Relaxed surfaces of Pt4Sb5Bi3 (P1)

Miller indices refer to the conventional cell with roughly a = 6.6 Å, b = 6.6 Å, c = 6.6 Å, alpha = 90.0°, beta = 90.0°, gamma = 90.0°. A slab's termination, or an adsorbate's site, needn't be the most stable one. Unless it was free, the lattice is the bulk crystal's, which may come from another functional.

A (100) slab (6 Bi, 8 Pt and 10 Sb atoms), relaxed in RPBE with the first 16 atoms held:
24
Lattice="6.7081 0 0 0.0818 6.7111 0 0 0 26.2252" pbc="T T F"
Bi 5.908 2.042 6.019
Bi 4.607 5.401 6.037
Pt 3.546 3.053 7.158
Pt 0.265 6.404 7.177
Sb 2.705 0.556 7.568
Sb 1.027 3.891 7.582
Sb 6.019 0.988 9.331
Sb 4.376 4.324 9.342
Pt 3.548 0.164 10.118
Pt 0.173 3.444 10.114
Sb 2.67 2.637 10.999
Bi 1.085 5.979 11.041
Bi 5.987 2.581 12.685
Bi 4.395 5.934 12.705
Pt 0.157 0.055 13.641
Pt 3.404 3.4 13.567
Sb 2.568 0.982 14.377
Sb 1.008 4.327 14.388
Sb 4.288 3.855 16.115
Sb 5.961 0.497 16.163
Pt 0.12 2.996 16.52
Pt 3.509 6.379 16.557
Sb 2.443 2.002 17.488
Bi 1.155 5.343 17.682

A (100) slab with CO added as an adsorbate (6 Bi, 1 C, 1 O, 8 Pt and 10 Sb atoms), relaxed in RPBE with the first 16 atoms held:
26
Lattice="6.7081 0 0 0.0818 6.7111 0 0 0 26.2252" pbc="T T F"
Bi 1.146 5.328 6.021
Sb 2.44 1.982 6.212
Pt 3.51 6.357 7.14
Pt 0.108 2.969 7.165
Sb 5.963 0.474 7.558
Sb 4.279 3.836 7.602
Sb 2.6 0.942 9.331
Sb 0.973 4.274 9.307
Pt 0.157 0.055 10.084
Pt 3.404 3.4 10.159
Bi 5.987 2.581 11.041
Bi 4.395 5.934 11.02
Sb 2.67 2.637 12.726
Bi 1.085 5.979 12.685
Pt 3.548 0.164 13.607
Pt 0.173 3.444 13.611
Sb 5.992 1.038 14.342
Sb 4.364 4.301 14.41
Sb 2.738 0.801 16.091
Sb 0.996 4.191 16.082
Pt 0.285 6.705 16.565
Pt 3.52 3.387 16.855
Bi 6.053 2.357 17.761
Bi 4.637 5.884 17.83
C 2.944 3.113 18.658
O 2.617 2.956 19.76

A (100) slab with CO added as an adsorbate (6 Bi, 1 C, 1 O, 8 Pt and 10 Sb atoms), relaxed in RPBE with the first 16 atoms held:
26
Lattice="6.7081 0 0 0.0818 6.7111 0 0 0 26.2252" pbc="T T F"
Bi 5.908 2.042 6.019
Bi 4.607 5.401 6.037
Pt 3.546 3.053 7.158
Pt 0.265 6.404 7.177
Sb 2.705 0.556 7.568
Sb 1.027 3.891 7.582
Sb 6.019 0.988 9.331
Sb 4.376 4.324 9.342
Pt 3.548 0.164 10.118
Pt 0.173 3.444 10.114
Sb 2.67 2.637 10.999
Bi 1.085 5.979 11.041
Bi 5.987 2.581 12.685
Bi 4.395 5.934 12.705
Pt 0.157 0.055 13.641
Pt 3.404 3.4 13.567
Sb 2.574 0.989 14.336
Sb 0.955 4.255 14.469
Sb 6.008 0.686 16.103
Sb 4.253 4.093 16.073
Pt 3.538 6.617 16.574
Pt 0.09 3.271 16.873
Sb 2.577 2.236 17.573
Bi 1.188 5.779 17.867
C 6.187 3.002 18.673
O 5.854 2.846 19.771

A (100) slab (6 Bi, 8 Pt and 10 Sb atoms), relaxed in RPBE with the first 16 atoms held:
24
Lattice="6.7081 0 0 0.0818 6.7111 0 0 0 26.2252" pbc="T T F"
Bi 1.146 5.328 6.021
Sb 2.44 1.982 6.212
Pt 3.51 6.357 7.14
Pt 0.108 2.969 7.165
Sb 5.963 0.474 7.558
Sb 4.279 3.836 7.602
Sb 2.6 0.942 9.331
Sb 0.973 4.274 9.307
Pt 0.157 0.055 10.084
Pt 3.404 3.4 10.159
Bi 5.987 2.581 11.041
Bi 4.395 5.934 11.02
Sb 2.67 2.637 12.726
Bi 1.085 5.979 12.685
Pt 3.548 0.164 13.607
Pt 0.173 3.444 13.611
Sb 4.414 4.376 14.319
Sb 5.985 1.034 14.392
Sb 1.051 3.906 16.129
Sb 2.708 0.573 16.154
Pt 3.57 3.072 16.502
Pt 0.277 6.417 16.516
Bi 4.632 5.399 17.647
Bi 5.913 2.051 17.67
